Relaxed point defects in AsS (P21/c)

Each is one defect in a periodic cell, named by the atoms that it adds and removes. Nearby atoms may have rearranged, and its site needn't be the most stable one. Unless it was free, the lattice is the bulk crystal's, which may come from another functional.

One As vacancy (As31S32, charge +1), loosely relaxed in r2SCAN+rVV10:
63
Lattice="-3.9226 0 8.9225 -9.2777 0 -8.9596 0 -13.5751 0" pbc="T T T"
S -9.581 -10.97 -7.056
S -7.733 -7.129 -6.361
S -10.441 -12.466 -5.995
As -6.243 -11.851 -6.009
As -9.807 -7.024 -5.519
S -7.795 -3.945 -5.438
As -9.868 -4.52 -4.818
As -5.97 -9.072 -4.113
As -5.257 -1.977 -3.88
S -8.038 -9.698 -3.533
As -6.053 -6.571 -3.422
S -5.998 -13.532 -3.147
As -9.558 -1.504 -2.961
S -8.142 -6.502 -2.604
S -11.595 -9.929 -2.29
S -4.986 -9.938 -2.287
S -6.325 -3.175 -2.311
S -9.702 -13.111 -1.892
S -3.07 -13.424 -1.809
As -8.32 -8.527 -1.64
As -1.691 -8.391 -1.629
S -5.071 -6.754 -1.405
S -11.619 -6.734 -1.391
As -5.257 -13.44 -1.05
S -9.71 -2.748 -1.095
As -11.727 -13.249 -0.945
S -3.305 -3.029 -0.925
As -12.516 -8.67 -0.684
As -5.931 -8.701 -0.664
As -5.417 -2.381 -0.44
As -11.743 -2.21 -0.354
As -1.585 -11.172 0.043
As -1.847 -0.139 0.274
As -7.789 -11.372 0.464
As -7.273 -4.978 0.641
As -0.677 -4.884 0.691
S -9.852 -10.713 1.01
S -3.469 -10.592 1.106
As -7.943 -0.299 1.162
S -8.121 -6.923 1.401
S -1.53 -6.832 1.431
As -4.864 -5.163 1.583
As -11.476 -5.106 1.577
S -3.65 -0.387 1.593
S -10.035 -0.321 1.964
S -6.809 -10.516 2.299
S -8.186 -3.717 2.263
S -1.579 -3.643 2.331
S -5.031 -7.168 2.579
As -3.51 -12.035 2.814
S -6.958 -0.12 3.183
As -7.116 -7.103 3.404
S -5.118 -3.965 3.465
As -7.783 -11.72 3.911
As -7.18 -4.584 4.073
As -3.241 -9.048 4.833
As -2.747 -1.713 5.195
S -5.341 -9.58 5.408
As -3.272 -6.536 5.532
S -3.558 -13.381 6.061
As -6.841 -1.99 6.075
S -5.368 -6.385 6.312
S -3.525 -3.045 6.812

One As vacancy (As31S32, charge -1), loosely relaxed in r2SCAN+rVV10:
63
Lattice="-3.9226 0 8.9225 -9.2777 0 -8.9596 0 -13.5751 0" pbc="T T T"
S -9.973 -3.941 -7.276
S -9.534 -10.514 -6.685
S -7.64 -7.085 -6.236
S -9.632 -0.115 -5.852
As -9.632 -7.154 -5.492
As -10.501 -11.749 -5.072
As -10.375 -4.749 -5.147
As -6.118 -8.902 -4.303
S -8.652 -3.848 -4.182
As -5.257 -1.837 -3.851
S -8.024 -9.767 -3.505
As -6.327 -6.476 -3.508
S -6.104 -13.448 -3.139
As -9.343 -1.709 -3.008
S -4.891 -9.796 -2.553
S -8.333 -6.627 -2.488
S -11.453 -9.524 -2.177
S -6.148 -3.036 -2.178
S -3.025 -13.137 -1.96
S -9.599 -13.039 -1.766
As -1.827 -8.755 -1.639
As -8.2 -8.673 -1.551
S -5.17 -6.633 -1.52
S -12.201 -6.463 -1.151
As -11.66 -13.227 -1.08
As -5.117 -13.193 -1.143
S -9.626 -2.732 -1.001
S -3.101 -2.714 -0.984
As -5.733 -8.686 -0.811
As -12.697 -8.604 -0.555
As -11.672 -2.151 -0.363
As -5.176 -2.111 -0.388
As -1.325 -5.418 0.236
As -7.93 -11.338 0.283
As -1.228 -11.353 0.44
As -7.277 -4.908 0.519
S -3.307 -10.741 1.013
S -9.941 -10.637 0.985
As -8.013 -0.235 0.979
As -1.317 -0.285 1.085
S -8.107 -6.879 1.203
S -1.682 -7.189 1.483
As -4.926 -5.049 1.61
S -3.414 -0.357 1.877
S -10.055 -0.268 1.911
S -6.84 -10.45 2.066
S -8.329 -3.718 2.117
S -5.105 -7.076 2.577
As -3.6 -11.928 2.894
As -10.152 -11.805 2.88
S -6.954 -0.064 2.985
As -7.247 -7.069 3.265
S -5.315 -3.891 3.487
As -7.71 -11.656 3.734
As -7.411 -4.564 3.965
As -3.186 -8.832 4.908
As -2.504 -1.936 5.12
S -5.148 -9.806 5.399
As -3.73 -6.392 5.657
S -3.324 -13.528 5.82
As -6.774 -1.592 6.011
S -5.852 -6.724 6.259
S -3.429 -3.084 6.821

One As vacancy (As31S32, charge -3), loosely relaxed in r2SCAN+rVV10:
63
Lattice="-3.9226 0 8.9225 -9.2777 0 -8.9596 0 -13.5751 0" pbc="T T T"
S -9.523 -10.601 -7.276
S -7.723 -7.182 -6.335
As -6.389 -11.873 -6.057
S -9.777 -0.243 -5.712
As -9.809 -7.157 -5.508
S -7.872 -4.007 -5.442
As -9.935 -4.654 -4.826
As -5.888 -9.017 -4.035
As -5.5 -1.915 -3.696
S -7.967 -9.641 -3.485
As -5.979 -6.517 -3.331
S -6.157 -13.487 -2.902
As -3.034 -1.826 -2.913
As -9.541 -1.611 -2.862
S -11.449 -9.754 -2.584
S -8.085 -6.472 -2.552
S -4.91 -9.89 -2.214
S -6.313 -3.157 -2.06
S -3.015 -13.409 -1.862
S -9.741 -13.163 -1.893
As -8.241 -8.489 -1.568
S -11.707 -6.528 -1.639
As -1.483 -8.647 -1.29
S -5.012 -6.724 -1.32
As -11.875 -13.186 -1.172
S -3.184 -3.043 -1.044
As -5.038 -13.391 -0.88
S -9.897 -2.747 -0.935
As -12.22 -8.567 -0.838
As -5.846 -8.685 -0.566
As -11.989 -2.119 -0.426
As -1.587 -10.906 -0.204
As -5.112 -2.269 -0.186
As -7.803 -11.358 0.509
As -0.71 -5.033 0.672
As -7.489 -4.902 0.677
S -3.526 -10.57 0.758
S -9.888 -10.698 0.998
As -8.001 -0.294 1.162
As -1.719 -0.363 1.281
S -1.508 -7 1.436
S -8.153 -6.897 1.463
As -5.022 -4.969 1.459
As -11.508 -5.169 1.583
S -3.78 -0.918 1.813
S -10.13 -0.308 1.89
S -1.646 -3.815 2.31
S -8.332 -3.664 2.328
S -6.881 -10.536 2.372
S -5.033 -7.004 2.478
As -1.799 -11.923 2.708
S -7.108 -0.12 3.21
S -5.212 -3.757 3.321
As -7.035 -6.972 3.5
As -7.95 -11.744 3.938
As -7.148 -4.53 4.144
As -3.408 -8.93 4.684
As -2.598 -1.788 5.054
As -3.506 -6.377 5.292
S -5.378 -9.551 5.517
S -3.481 -13.407 5.747
S -5.558 -6.106 5.967
S -3.615 -2.996 6.693

One As vacancy (As31S32, charge -2, atomic moments summing to 0.5 μB), loosely relaxed in r2SCAN+rVV10:
63
Lattice="-3.9226 0 8.9225 -9.2777 0 -8.9596 0 -13.5751 0" pbc="T T T"
S -9.537 -10.532 -6.707
S -7.612 -6.852 -6.105
S -9.623 -0.164 -5.904
As -9.659 -7.056 -5.441
As -10.467 -11.803 -5.101
As -10.485 -4.665 -5.037
As -6.103 -8.853 -4.302
S -8.637 -3.754 -4.25
As -5.276 -1.829 -3.866
As -6.321 -6.433 -3.569
S -8.036 -9.694 -3.539
S -6.136 -13.447 -3.149
As -9.362 -1.814 -3.043
S -4.905 -9.761 -2.545
S -8.3 -6.546 -2.494
S -11.522 -9.846 -2.244
S -6.152 -3.032 -2.187
S -3.057 -13.107 -1.987
S -9.575 -13.041 -1.611
As -8.223 -8.598 -1.592
As -1.729 -8.64 -1.613
S -5.157 -6.597 -1.493
S -11.843 -6.626 -1.405
As -5.141 -13.176 -1.158
As -11.648 -13.308 -0.992
S -9.638 -2.827 -1.02
S -3.096 -2.681 -1.024
As -5.754 -8.631 -0.812
As -12.537 -8.614 -0.649
As -5.168 -2.098 -0.406
As -11.676 -2.255 -0.339
As -7.945 -11.309 0.272
As -1.237 -11.365 0.417
As -1.71 -5.318 0.375
As -7.322 -4.901 0.555
As -8.073 -0.191 0.929
S -3.314 -10.763 1.015
S -9.933 -10.58 1.012
As -1.32 -0.304 1.033
S -8.134 -6.876 1.243
S -1.615 -7.201 1.589
As -4.94 -5.036 1.581
S -1.021 -3.806 1.821
S -3.406 -0.391 1.861
S -10.092 -0.223 1.921
S -6.823 -10.452 2.069
S -8.324 -3.729 2.198
S -5.079 -7.085 2.514
As -3.583 -11.965 2.89
As -10.145 -11.762 2.894
S -6.987 -0.074 2.969
As -7.196 -7.089 3.272
S -5.29 -3.918 3.506
As -7.696 -11.664 3.732
As -7.37 -4.603 4.022
As -3.225 -9.077 4.862
As -2.549 -1.958 5.146
S -5.263 -9.818 5.436
As -3.487 -6.573 5.507
S -3.284 -13.52 5.882
As -6.788 -1.558 5.972
S -5.606 -6.654 6.24
S -3.461 -3.124 6.835

One S vacancy (As32S31, charge +2), relaxed in r2SCAN+rVV10:
63
Lattice="-3.9226 0 8.9225 -9.2777 0 -8.9596 0 -13.5751 0" pbc="T T T"
S -9.685 -10.379 -6.727
S -7.751 -7.159 -6.244
S -9.62 -0.083 -6.125
S -7.64 -3.862 -5.574
As -9.778 -7.047 -5.333
As -10.474 -11.797 -5.192
As -9.691 -4.33 -4.873
As -5.942 -8.971 -4.129
As -5.291 -1.842 -3.877
S -8.041 -9.56 -3.564
As -6 -6.479 -3.38
As -9.786 -2.119 -3.414
S -6.13 -13.453 -3.149
S -8.098 -6.397 -2.575
S -11.613 -9.911 -2.262
S -4.994 -9.885 -2.321
S -6.265 -3.061 -2.266
S -3.056 -13.211 -1.945
As -8.309 -8.437 -1.632
As -1.708 -8.409 -1.577
S -11.653 -6.674 -1.486
S -5.037 -6.709 -1.368
S -9.674 -2.601 -1.263
As -5.163 -13.26 -1.134
S -3.226 -2.83 -0.986
As -5.922 -8.664 -0.676
As -12.494 -8.593 -0.677
As -12.096 -0.105 -0.46
As -11.768 -2.573 -0.373
As -5.302 -2.19 -0.433
As -7.896 -11.39 0.269
As -1.477 -11.093 0.396
As -7.278 -4.895 0.602
S -9.999 -10.814 0.813
As -0.773 -5.013 0.79
As -1.393 -0.032 0.84
As -7.938 -0.313 1.023
S -3.546 -10.678 1.091
S -8.139 -6.852 1.317
As -11.503 -5.212 1.552
As -4.897 -5.08 1.586
S -1.634 -6.879 1.692
S -10.051 -0.4 1.802
S -3.454 -0.393 1.757
S -6.959 -10.482 2.089
S -8.236 -3.676 2.227
S -1.537 -3.547 2.324
S -5.072 -7.107 2.554
As -10.289 -11.903 2.741
As -3.659 -12.048 2.868
S -7.039 -0.069 3.058
As -7.167 -7.051 3.34
S -5.206 -3.911 3.478
As -7.916 -11.673 3.731
As -7.273 -4.555 4.06
As -3.337 -9.091 4.868
As -2.979 -1.861 5.203
S -5.405 -9.656 5.489
As -3.384 -6.557 5.456
As -6.833 -1.685 6.034
S -2.975 -13.436 6.319
S -5.453 -6.424 6.302
S -3.663 -3.22 6.825

One interstitial As atom (As33S32, charge +3), relaxed in r2SCAN+rVV10:
65
Lattice="-3.9226 0 8.9225 -9.2777 0 -8.9596 0 -13.5751 0" pbc="T T T"
S -9.663 -10.466 -6.828
S -7.726 -7.033 -6.453
As -6.704 -12.023 -6.132
S -9.774 -0.097 -5.936
As -9.83 -6.993 -5.664
S -7.874 -3.856 -5.477
As -10.609 -11.706 -5.207
As -9.942 -4.5 -4.921
As -6.099 -8.93 -4.246
As -5.174 -1.975 -3.92
S -8.172 -9.589 -3.682
As -6.185 -6.429 -3.485
S -6.008 -13.476 -3.306
As -9.545 -1.663 -2.94
S -8.27 -6.353 -2.657
S -5.077 -9.91 -2.464
S -6.3 -2.993 -2.286
S -11.494 -9.909 -2.229
S -9.744 -13.207 -1.972
S -3.035 -13.214 -1.934
As -8.591 -8.414 -1.822
S -5.164 -6.7 -1.455
As -11.845 -13.298 -1.173
S -11.612 -6.738 -1.205
As -5.096 -13.253 -1.114
As -6.149 -8.638 -1
S -9.822 -2.835 -1.046
S -3.236 -2.847 -0.959
As -12.509 -8.726 -0.59
As -11.909 -2.23 -0.487
As -5.304 -2.171 -0.442
As -8.134 -11.473 0.276
As -1.305 -11.358 0.301
As -0.696 -4.807 0.596
S -3.4 -10.753 0.842
As -7.208 -5.269 0.806
As -1.446 -0.291 1.003
S -10.079 -10.71 1.052
As -8.22 -0.351 1.092
S -1.536 -6.793 1.287
As -5.801 -8.843 1.483
As -11.517 -4.977 1.516
As -4.837 -4.798 1.718
S -7.602 -7.357 1.757
S -10.328 -0.442 1.792
S -3.56 -0.322 1.798
S -6.791 -10.787 1.994
S -1.652 -3.613 2.232
S -8.409 -4.259 2.388
As -3.699 -11.877 2.779
S -4.605 -6.618 3.06
S -7.287 -0.082 3.164
S -5.33 -3.403 3.384
As -8.504 -12.091 4.202
As -6.526 -6.818 4.23
As -7.15 -4.362 4.242
As -3.067 -8.972 4.889
As -2.643 -1.853 5.029
S -5.191 -9.585 5.357
As -3.102 -6.472 5.671
S -3.526 -13.483 5.762
As -6.763 -1.71 6.079
S -5.284 -6.4 6.403
S -3.589 -3.097 6.645
As -5.552 -8.54 7.302

One interstitial As atom (As33S32, charge +2, atomic moments summing to 0.6 μB), loosely relaxed in r2SCAN+rVV10:
65
Lattice="-3.9226 0 8.9225 -9.2777 0 -8.9596 0 -13.5751 0" pbc="T T T"
S -9.63 -10.458 -6.761
S -7.707 -7.058 -6.461
As -6.428 -11.955 -6.191
S -9.777 -0.066 -5.866
As -9.776 -7.064 -5.596
S -7.869 -3.894 -5.467
As -10.588 -11.67 -5.138
As -9.902 -4.574 -4.853
As -5.92 -8.876 -4.346
As -5.403 -1.835 -3.804
S -7.94 -9.622 -3.712
As -6.031 -6.428 -3.422
S -6.251 -13.43 -3.143
As -9.642 -1.756 -2.963
As -3.005 -1.57 -2.852
S -4.789 -9.869 -2.695
S -8.103 -6.475 -2.587
S -11.484 -9.884 -2.217
S -6.34 -3.039 -2.152
S -9.86 -13.284 -2.027
S -3.192 -13.116 -1.898
As -8.225 -8.565 -1.762
S -5.001 -6.762 -1.434
As -11.952 -13.355 -1.21
S -11.577 -6.706 -1.235
As -5.284 -13.2 -1.111
S -9.948 -2.907 -1.059
As -5.769 -8.816 -0.955
S -3.261 -2.746 -0.957
As -12.468 -8.687 -0.581
As -12.029 -2.285 -0.508
As -5.335 -2.146 -0.363
As -8.195 -11.707 -0.026
As -1.33 -11.309 0.371
As -0.771 -4.873 0.662
S -10.097 -10.867 0.783
As -7.302 -5.213 0.824
S -3.399 -10.662 0.94
As -8.281 -0.543 0.943
As -1.48 -0.241 1.078
S -1.549 -6.868 1.38
As -11.557 -5.008 1.517
S -6.938 -10.889 1.707
As -4.915 -4.775 1.656
S -10.321 -0.452 1.846
As -5.938 -8.662 1.921
S -7.746 -7.232 1.921
S -3.576 -0.255 1.883
S -1.681 -3.689 2.329
S -8.415 -4.081 2.395
As -3.697 -11.811 2.858
S -7.179 -0.233 2.907
S -4.734 -6.636 3.008
S -5.292 -3.415 3.379
As -7.909 -11.819 3.578
As -6.635 -6.727 4.27
As -7.171 -4.236 4.259
As -3.09 -8.967 4.915
As -2.736 -1.913 5.004
S -5.211 -9.551 5.418
S -3.621 -13.542 5.722
As -3.111 -6.465 5.666
S -5.279 -6.366 6.418
S -3.705 -3.143 6.618
As -5.532 -8.494 7.354

One interstitial S atom (As32S33, charge +2), loosely relaxed in r2SCAN+rVV10:
65
Lattice="-3.9226 0 8.9225 -9.2777 0 -8.9596 0 -13.5751 0" pbc="T T T"
S -9.592 -10.551 -6.845
S -7.633 -7.291 -6.413
S -9.986 -0.085 -5.804
As -9.738 -7.271 -5.547
S -7.39 -2.417 -5.502
As -10.662 -11.6 -5.179
S -7.547 -4.43 -5.248
As -9.811 -4.879 -4.615
As -5.788 -9.073 -4.078
As -5.681 -1.98 -3.931
S -7.878 -9.694 -3.554
S -6.302 -13.503 -3.254
As -5.838 -6.602 -3.293
As -9.942 -1.783 -2.924
S -7.947 -6.533 -2.518
S -4.832 -10.001 -2.28
S -11.445 -9.825 -2.327
S -6.571 -3.148 -2.216
S -2.929 -13.416 -2.014
S -9.814 -13.319 -2.006
As -8.17 -8.586 -1.624
As -5.092 -13.393 -1.351
S -4.904 -6.853 -1.279
S -11.537 -6.711 -1.299
As -11.876 -13.012 -1.188
S -10.493 -2.888 -1.024
S -3.294 -3.08 -0.865
As -5.802 -8.819 -0.626
As -12.401 -8.697 -0.646
As -5.373 -2.271 -0.545
As -12.343 -1.86 -0.355
As -7.877 -11.407 0.262
As -1.347 -11.383 0.311
As -7.214 -5.007 0.656
S -9.863 -10.556 0.847
S -3.369 -10.608 0.844
As -0.605 -4.905 0.82
As -8.205 -0.307 0.971
As -1.659 -0.263 1.12
S -8.002 -6.992 1.361
S -1.478 -6.871 1.461
As -11.369 -5.327 1.493
As -4.808 -5.148 1.615
S -10.311 -0.093 1.741
S -3.765 -0.16 1.857
S -6.828 -10.641 2.078
S -8.158 -3.822 2.307
S -4.926 -7.181 2.564
S -1.314 -3.723 2.616
As -10.244 -11.663 2.759
As -3.762 -11.662 2.78
S -7.245 -0.24 2.996
As -7.016 -7.194 3.374
S -5.119 -4.009 3.519
As -7.845 -11.773 3.722
As -7.163 -4.711 4.116
As -3.184 -8.904 4.856
As -3.012 -1.59 4.983
S -5.24 -9.571 5.428
S -3.622 -13.169 5.749
As -3.27 -6.424 5.657
As -6.532 -1.986 6.22
S -5.353 -6.404 6.464
S -4.188 -2.67 6.726
As -5.517 -8.47 7.36

One interstitial S atom (As32S33, charge -2), loosely relaxed in r2SCAN+rVV10:
65
Lattice="-3.9226 0 8.9225 -9.2777 0 -8.9596 0 -13.5751 0" pbc="T T T"
S -9.581 -10.452 -6.636
S -7.711 -7.122 -6.407
S -9.717 -0.053 -5.763
S -7.814 -3.858 -5.614
As -9.742 -7.01 -5.446
As -10.566 -11.673 -5.033
As -9.811 -4.549 -4.87
As -6.191 -9.095 -4.023
As -5.107 -1.927 -3.799
As -6.218 -6.512 -3.555
S -8.185 -9.658 -3.213
S -6.087 -0.063 -2.996
S -8.277 -6.19 -2.935
As -9.549 -1.862 -2.724
S -11.627 -9.928 -2.254
S -5.003 -9.878 -2.28
S -5.752 -3.303 -2.171
S -3.01 -13.101 -1.933
S -9.806 -13.412 -1.777
As -1.731 -8.455 -1.603
S -5.181 -6.6 -1.502
S -11.643 -6.745 -1.417
As -11.957 -13.445 -1.206
As -8.242 -8.624 -1.159
S -2.664 -2.765 -1.189
As -5.061 -13.467 -0.995
S -10.17 -3.077 -0.945
As -12.559 -8.656 -0.649
As -5.784 -8.569 -0.627
As -12.254 -2.399 -0.626
As -4.763 -2.359 -0.354
S -7.393 -1.816 -0.067
As -8.142 -10.92 0
As -1.243 -11.312 0.472
As -0.752 -5.003 0.637
As -7.456 -4.925 0.697
S -10.222 -10.706 0.899
S -3.314 -10.654 1.007
As -8.083 -0.15 1.067
As -1.402 -0.245 1.163
S -1.53 -6.949 1.449
S -8.176 -6.929 1.488
As -11.523 -5.123 1.486
As -4.99 -5.089 1.525
S -7.059 -10.332 1.939
S -3.497 -0.261 1.949
S -10.191 -0.537 1.99
S -1.633 -3.711 2.232
S -8.338 -3.783 2.422
S -5.07 -7.102 2.587
As -10.263 -12.003 2.75
As -3.659 -11.796 2.903
S -6.967 -0.104 3.1
S -5.215 -3.921 3.422
As -7.131 -7.101 3.47
As -7.832 -11.664 3.583
As -7.231 -4.624 4.157
As -3.291 -9.047 4.867
As -2.511 -1.933 4.95
S -5.371 -9.65 5.433
As -3.343 -6.544 5.529
S -3.457 -13.568 5.653
As -6.602 -1.487 5.9
S -5.437 -6.447 6.341
S -3.695 -3.197 6.369

One interstitial S atom (As32S33, charge -1, atomic moments summing to 0.6 μB), relaxed in r2SCAN+rVV10:
65
Lattice="-3.9226 0 8.9225 -9.2777 0 -8.9596 0 -13.5751 0" pbc="T T T"
S -9.592 -10.465 -6.676
S -7.731 -7.167 -6.353
As -6.401 -11.98 -6.062
S -9.746 -0.053 -5.781
As -9.817 -7.101 -5.53
S -7.851 -3.961 -5.443
As -10.582 -11.667 -5.058
As -9.915 -4.599 -4.865
As -6.02 -9.127 -4.043
As -5.124 -1.944 -3.817
As -6.045 -6.581 -3.458
S -8.083 -9.667 -3.381
S -6.06 -0.057 -3.03
S -8.105 -6.416 -2.653
As -9.566 -1.795 -2.66
S -11.582 -9.889 -2.316
S -5.002 -9.955 -2.223
S -5.802 -3.299 -2.179
S -2.972 -13.155 -1.965
S -9.872 -13.327 -1.775
As -1.711 -8.494 -1.611
As -8.264 -8.463 -1.474
S -11.67 -6.704 -1.439
S -5.019 -6.705 -1.446
As -12.035 -13.391 -1.242
S -2.691 -2.826 -1.205
As -5.032 -13.464 -1.023
S -10.195 -2.985 -0.863
As -12.519 -8.656 -0.69
As -5.864 -8.624 -0.627
As -12.302 -2.346 -0.611
As -4.763 -2.366 -0.384
S -7.403 -1.658 -0.135
As -8.145 -10.981 0.207
As -1.28 -11.314 0.443
As -0.667 -4.986 0.648
As -7.425 -4.865 0.655
S -10.226 -10.702 0.978
S -3.344 -10.642 0.989
As -8.138 -0.103 1.103
As -1.446 -0.242 1.152
S -8.154 -6.879 1.39
S -1.526 -6.938 1.409
As -4.967 -5.056 1.488
As -11.483 -5.146 1.598
S -3.537 -0.249 1.941
S -10.245 -0.474 1.999
S -7.087 -10.338 2.084
S -1.62 -3.744 2.257
S -8.306 -3.74 2.386
S -5.056 -7.09 2.518
As -3.679 -11.777 2.892
S -6.984 -0.074 3.086
As -7.119 -7.088 3.382
S -5.185 -3.911 3.4
As -7.897 -11.692 3.714
As -7.2 -4.611 4.113
As -3.296 -9.016 4.825
As -2.501 -1.929 4.966
S -5.355 -9.668 5.421
As -3.389 -6.516 5.508
S -3.497 -13.569 5.612
As -6.61 -1.549 5.876
S -5.47 -6.47 6.339
S -3.687 -3.193 6.387

As in place of one S atom (As33S31, charge +1), loosely relaxed in r2SCAN+rVV10:
64
Lattice="-3.9226 0 8.9225 -9.2777 0 -8.9596 0 -13.5751 0" pbc="T T T"
S -9.604 -10.486 -6.813
S -7.557 -7.077 -6.39
As -6.335 -11.846 -6.092
S -9.699 -0.063 -5.886
As -8.225 -3.549 -5.783
As -9.656 -7.209 -5.629
As -10.548 -11.677 -5.161
As -9.919 -4.872 -4.683
As -5.913 -8.945 -4.118
As -5.401 -1.872 -3.791
S -7.986 -9.588 -3.546
As -6.052 -6.446 -3.371
S -6.211 -13.468 -3.092
As -9.567 -1.683 -2.921
As -2.988 -1.706 -2.856
S -8.147 -6.413 -2.553
S -11.51 -9.803 -2.362
S -4.941 -9.824 -2.305
S -6.335 -3.055 -2.133
S -9.709 -13.23 -1.966
S -3.125 -13.24 -1.918
As -1.722 -8.595 -1.626
As -8.285 -8.475 -1.621
S -11.821 -6.644 -1.419
S -5.075 -6.645 -1.359
As -11.79 -13.269 -1.138
As -5.208 -13.261 -1.087
S -9.829 -2.834 -1.011
S -3.269 -2.839 -0.936
As -12.52 -8.673 -0.718
As -5.89 -8.628 -0.656
As -11.881 -2.19 -0.409
As -5.323 -2.175 -0.335
As -7.909 -11.354 0.325
As -1.338 -11.355 0.343
As -0.477 -5.103 0.469
As -7.372 -4.88 0.691
S -9.969 -10.708 0.916
S -3.397 -10.731 0.948
As -8.03 -0.278 1.059
As -1.428 -0.273 1.069
S -8.082 -6.895 1.373
S -1.444 -6.886 1.352
As -11.363 -5.162 1.383
As -4.958 -4.962 1.662
S -10.121 -0.306 1.868
S -3.507 -0.332 1.901
S -6.912 -10.491 2.136
S -8.36 -3.759 2.379
S -1.14 -3.656 2.366
S -5.016 -7.027 2.578
As -3.671 -11.874 2.862
S -7.043 -0.084 3.069
As -7.103 -7.092 3.395
S -5.296 -3.845 3.569
As -7.861 -11.684 3.783
As -7.317 -4.62 4.173
As -3.287 -8.979 4.796
As -2.695 -1.877 5.108
S -5.313 -9.716 5.387
As -3.519 -6.494 5.492
S -3.527 -13.486 5.825
S -5.589 -6.547 6.333
S -3.625 -3.072 6.765

As in place of one S atom (As33S31, charge -1), loosely relaxed in r2SCAN+rVV10:
64
Lattice="-3.9226 0 8.9225 -9.2777 0 -8.9596 0 -13.5751 0" pbc="T T T"
As -7.65 -5.087 -7.342
S -9.637 -10.511 -6.768
S -7.774 -7.131 -6.391
S -9.689 -0.108 -5.833
As -9.849 -7.101 -5.543
S -7.917 -3.949 -5.427
As -10.543 -11.729 -5.113
As -9.966 -4.615 -4.809
As -5.941 -9.007 -4.189
As -5.265 -1.83 -3.898
S -7.994 -9.645 -3.56
As -6.051 -6.506 -3.49
S -6.169 -13.487 -3.118
As -9.497 -1.799 -2.777
S -8.124 -6.458 -2.633
S -4.927 -9.867 -2.384
S -11.561 -9.877 -2.331
S -6.172 -3.097 -2.255
S -3.089 -13.163 -1.936
As -9.544 -13.145 -1.756
As -8.255 -8.488 -1.652
As -1.71 -8.521 -1.593
S -5.039 -6.681 -1.486
S -11.694 -6.71 -1.408
As -5.17 -13.295 -1.11
S -3.118 -2.766 -1.029
As -11.81 -13.33 -0.891
S -9.859 -2.946 -0.875
As -12.513 -8.683 -0.688
As -5.843 -8.649 -0.736
As -5.195 -2.232 -0.432
As -11.914 -2.254 -0.292
As -7.906 -11.196 0.289
As -1.362 -11.412 0.4
As -8.263 -0.118 0.39
As -7.325 -4.904 0.612
As -0.782 -4.925 0.689
S -3.429 -10.801 1.008
S -9.946 -10.519 0.955
As -1.432 -0.335 1.129
S -8.146 -6.877 1.337
S -1.579 -6.905 1.41
As -4.929 -5.071 1.553
S -10.113 -0.229 1.711
S -3.512 -0.405 1.974
S -6.817 -10.572 2.125
S -8.265 -3.699 2.251
S -1.707 -3.737 2.354
S -5.068 -7.109 2.523
As -10.193 -11.827 2.763
As -3.68 -11.951 2.929
S -7.083 -0.213 3.18
As -7.15 -7.072 3.345
S -5.208 -3.928 3.466
As -7.786 -11.838 3.764
As -7.268 -4.567 4.062
As -3.293 -9.014 4.821
As -2.592 -1.845 5.222
S -5.349 -9.664 5.418
As -3.411 -6.515 5.54
As -6.806 -1.572 5.929
S -3.4 -13.453 5.962
S -5.494 -6.484 6.361
S -3.608 -3.064 6.815

S in place of one As atom (As31S33, charge +1), relaxed in r2SCAN+rVV10:
64
Lattice="-3.9226 0 8.9225 -9.2777 0 -8.9596 0 -13.5751 0" pbc="T T T"
S -9.594 -10.416 -6.694
S -7.683 -7.141 -6.487
As -6.329 -11.872 -6.068
S -9.686 -0.017 -5.845
As -9.751 -7.254 -5.721
S -7.896 -4.01 -5.501
As -10.548 -11.661 -5.073
S -9.803 -4.6 -5.087
As -5.944 -8.948 -4.149
As -5.344 -1.87 -3.744
S -8.03 -9.573 -3.593
As -6.057 -6.457 -3.39
S -6.17 -13.471 -3.047
As -9.538 -1.713 -2.915
As -2.937 -1.687 -2.806
S -8.167 -6.407 -2.621
S -11.578 -9.864 -2.351
S -4.991 -9.852 -2.335
S -6.281 -3.057 -2.086
S -9.691 -13.271 -1.932
S -3.087 -13.22 -1.868
As -8.333 -8.449 -1.667
As -1.723 -8.506 -1.631
S -11.704 -6.703 -1.407
S -5.098 -6.687 -1.374
As -11.777 -13.313 -1.111
As -5.175 -13.251 -1.041
S -9.819 -2.881 -1.018
S -3.226 -2.815 -0.88
As -12.533 -8.682 -0.71
As -5.948 -8.663 -0.687
As -11.876 -2.247 -0.419
As -5.29 -2.166 -0.285
As -7.911 -11.38 0.336
As -1.315 -11.254 0.425
As -0.694 -4.946 0.581
As -7.402 -4.905 0.669
S -9.975 -10.739 0.934
S -3.376 -10.643 1.019
As -8.019 -0.304 1.078
As -1.401 -0.19 1.097
S -1.558 -6.894 1.329
S -8.163 -6.897 1.384
As -11.503 -5.118 1.425
As -4.996 -5.028 1.611
S -10.106 -0.335 1.901
S -3.487 -0.268 1.917
S -6.912 -10.506 2.141
S -1.58 -3.766 2.337
S -8.36 -3.735 2.337
S -5.086 -7.076 2.556
As -3.659 -11.828 2.914
S -7.024 -0.097 3.085
As -7.162 -7.087 3.397
S -5.287 -3.892 3.522
As -7.851 -11.7 3.793
As -7.323 -4.597 4.137
As -3.3 -8.976 4.806
As -2.659 -1.888 5.095
S -5.353 -9.641 5.382
As -3.409 -6.485 5.529
S -3.497 -13.512 5.839
S -5.5 -6.46 6.344
S -3.596 -3.108 6.729
